Relaxed crystal structures

CaPt3 (Pm-3m), relaxed in r2SCAN:
{"group": "Pm-3m", "cell": {"a": 4.068}, "sites": [["Ca", "1a", 0, 0, 0], ["Pt", "3c", 0, 0.5, 0.5]]}

Pt3In (Pm-3m), relaxed in r2SCAN:
{"group": "Pm-3m", "cell": {"a": 4.014}, "sites": [["In", "1a", 0, 0, 0], ["Pt", "3c", 0, 0.5, 0.5]]}

ScPt3 (Pm-3m), relaxed in r2SCAN:
{"group": "Pm-3m", "cell": {"a": 3.978}, "sites": [["Sc", "1a", 0, 0, 0], ["Pt", "3c", 0, 0.5, 0.5]]}

ScPt3 (Pm-3m), relaxed in PBEsol:
{"group": "Pm-3m", "cell": {"a": 3.952}, "sites": [["Sc", "1a", 0, 0, 0], ["Pt", "3c", 0, 0.5, 0.5]]}
